Relaxed structures: I4/mmm Rb2HgO2(101) on Pnma YF3(111)

2 cells of Rb2HgO2(101) on 1 of YF3(111), with [1-1-1] along [10-1]; the film is strained by +1.1% and −3.0% in the plane and +2.0% along its normal. The learned potential PET-MAD placed the film on the substrate, for up to three pairs of terminations. DFT then relaxed up to 6 Å on each side of the interface, with the rest of the substrate held and the rest of the film rigid, and the same atoms of each slab alone.

The interface (72 F, 10 Hg, 20 O, 20 Rb and 24 Y atoms), relaxed in r2SCAN+rVV10:
146
Lattice="7.7075 0 0 2.4434 7.7188 0 0 0 53.76" pbc="T T F"
F 3.552 3.007 7.363
F 8.064 5.267 7.629
F 5.989 7.612 7.933
F 1.348 1.551 7.956
Y 1.575 3.658 8.405
F 3.412 5.198 8.432
F 9.597 7.419 8.531
Y 4.971 3.545 8.893
Y 4.04 7.314 9.042
F 7.195 3.179 9.184
F 5.757 5.55 9.252
Y 7.6 6.913 9.272
F 5.394 1.487 9.641
F 3.032 2.949 9.976
F 8.951 5.172 10.043
F 3.292 0.2 10.477
F 0.926 1.131 10.561
F 5.357 3.683 11.059
F 3.666 6.117 11.079
F 8.897 7.484 11.194
Y 6.758 1.968 11.55
F 7.04 5.761 11.712
F 8.596 3.321 11.752
Y 2.607 1.795 11.964
Y 9.205 5.488 12.283
F 3.212 3.951 12.467
F 4.796 1.478 12.577
Y 5.076 5.282 12.7
F 5.333 7.52 13.021
F 0.525 1.186 13.131
F 6.507 3.548 13.236
F 3.228 6.203 13.676
F 8.611 7.128 13.768
F 2.889 2.064 14.208
F 8.871 4.426 14.313
F 6.507 5.811 14.423
Y 4.319 0.346 14.733
F 4.601 4.142 14.853
F 6.168 1.672 14.956
Y 0.159 0.137 15.131
Y 6.793 3.808 15.489
F 0.785 2.274 15.664
F 4.795 7.522 15.767
Y 2.634 3.6 15.887
F 2.889 5.854 16.197
F 8.233 7.239 16.307
F 4.064 1.882 16.412
F 8.492 4.536 16.852
F 6.168 5.462 16.944
F 0.446 0.398 17.384
F 6.427 2.759 17.488
F 4.064 4.144 17.599
Y 4.319 6.398 17.909
F 2.158 2.476 18.029
F 3.725 0.005 18.131
Y 7.867 6.19 18.306
Y 4.35 2.142 18.665
F 6.049 0.608 18.84
F 2.352 5.856 18.942
Y 7.898 1.934 19.062
F 8.153 4.188 19.373
F 5.79 5.572 19.483
F 1.62 0.215 19.587
F 6.049 2.87 20.027
F 3.725 3.795 20.12
F 8.153 6.45 20.56
F 3.984 1.093 20.664
F 1.625 2.452 20.791
Y 1.862 4.689 21.091
F 7.446 0.796 21.216
F 3.694 6.048 21.35
Y 5.422 4.536 21.556
Y 1.923 0.44 21.872
F 6.094 6.66 22.024
Y 5.473 0.347 22.128
F 7.612 4.157 22.091
F 5.725 2.53 22.542
F 3.294 3.904 22.747
F 9.13 6.255 22.742
F 3.629 1.126 23.215
F 1.227 2 23.344
F 5.8 4.86 23.816
F 3.951 7.003 23.837
F 6.696 0.689 24.073
Y 7.074 3.053 24.355
F 8.963 4.357 24.507
Y 2.928 2.598 24.805
Y 2.074 6.364 24.837
F 5.077 2.454 25.153
F 3.542 4.723 25.574
F 7.788 6.621 25.741
F 3.11 0.647 25.761
F 0.909 2.345 25.879
Y 5.452 6.187 25.967
F 6.611 4.247 26.136
F 3.2 7.084 26.484
Rb 6.515 1.329 27.632
Rb 8.328 4.887 28.018
O 5.568 6.048 28.065
O 4.221 1.934 28.844
Hg 3.814 6.338 29.001
Hg 2.336 2.224 29.211
O 8.158 2.668 29.642
O 9.742 6.55 29.777
Rb 5.718 3.617 30.392
Rb 7.135 7.443 30.384
Rb 7.879 0.771 31.774
Rb 9.12 4.581 31.798
O 6.613 5.578 32.44
O 5.4 1.711 32.481
Hg 3.546 2.012 33.059
Hg 4.768 5.871 33.059
O 1.693 2.193 33.694
O 2.915 6.052 33.694
Rb 6.92 3.284 34.353
Rb 8.141 7.143 34.353
Rb 1.247 0.434 35.77
Rb 2.468 4.293 35.77
O 6.474 1.527 36.432
O 7.696 5.386 36.432
Hg 4.623 1.719 37.067
Hg 5.845 5.578 37.067
O 2.77 1.9 37.702
O 3.992 5.759 37.702
Rb 7.997 2.991 38.361
Rb 9.219 6.85 38.361
Rb 2.324 0.141 39.778
Rb 3.545 4 39.778
O 7.551 1.234 40.439
O 8.773 5.093 40.439
Hg 5.7 1.426 41.075
Hg 6.922 5.285 41.075
O 3.833 1.736 41.618
O 5.055 5.595 41.618
Rb 1.382 2.628 42.449
Rb 2.604 6.487 42.449
Rb 4.739 3.675 43.687
Rb 5.96 7.534 43.687
O 1.049 0.603 44.724
O 2.271 4.462 44.724
Hg 6.862 1.054 45.118
Hg 8.084 4.913 45.118
O 4.988 1.471 45.416
O 6.21 5.33 45.416
Rb 2.671 2.21 46.34
Rb 3.892 6.069 46.34

The strained slab of I4/mmm Rb2HgO2(101) alone (10 Hg, 20 O and 20 Rb atoms), relaxed in r2SCAN+rVV10:
50
Lattice="7.7075 0 0 2.4434 7.7188 0 0 0 32" pbc="T T F"
Rb 6.617 1.209 6.79
Rb 7.838 5.069 6.786
O 4.285 1.942 7.647
O 5.506 5.8 7.643
Hg 2.417 2.362 7.979
Hg 3.638 6.22 7.977
O 8.228 2.807 8.366
O 9.449 6.664 8.367
Rb 5.731 3.604 9.383
Rb 6.95 7.461 9.382
Rb 7.875 0.791 10.627
Rb 9.097 4.651 10.625
O 5.406 1.691 11.441
O 6.628 5.55 11.441
Hg 3.545 2.008 11.992
Hg 4.766 5.868 11.992
O 1.692 2.19 12.627
O 2.913 6.049 12.627
Rb 6.918 3.28 13.286
Rb 8.14 7.139 13.286
Rb 1.245 0.43 14.703
Rb 2.467 4.29 14.703
O 6.473 1.523 15.364
O 7.694 5.383 15.364
Hg 4.622 1.715 15.999
Hg 5.844 5.575 15.999
O 2.769 1.897 16.634
O 3.99 5.756 16.634
Rb 7.996 2.987 17.294
Rb 9.217 6.847 17.294
Rb 2.322 0.138 18.711
Rb 3.544 3.997 18.711
O 7.55 1.23 19.372
O 8.771 5.09 19.372
Hg 5.699 1.422 20.007
Hg 6.921 5.282 20.007
O 3.832 1.732 20.551
O 5.053 5.592 20.551
Rb 1.381 2.624 21.381
Rb 2.603 6.484 21.381
Rb 4.737 3.671 22.619
Rb 5.959 7.531 22.619
O 1.048 0.6 23.656
O 2.269 4.459 23.656
Hg 6.861 1.05 24.05
Hg 8.082 4.91 24.05
O 4.987 1.467 24.349
O 6.209 5.327 24.349
Rb 2.669 2.206 25.273
Rb 3.891 6.066 25.273
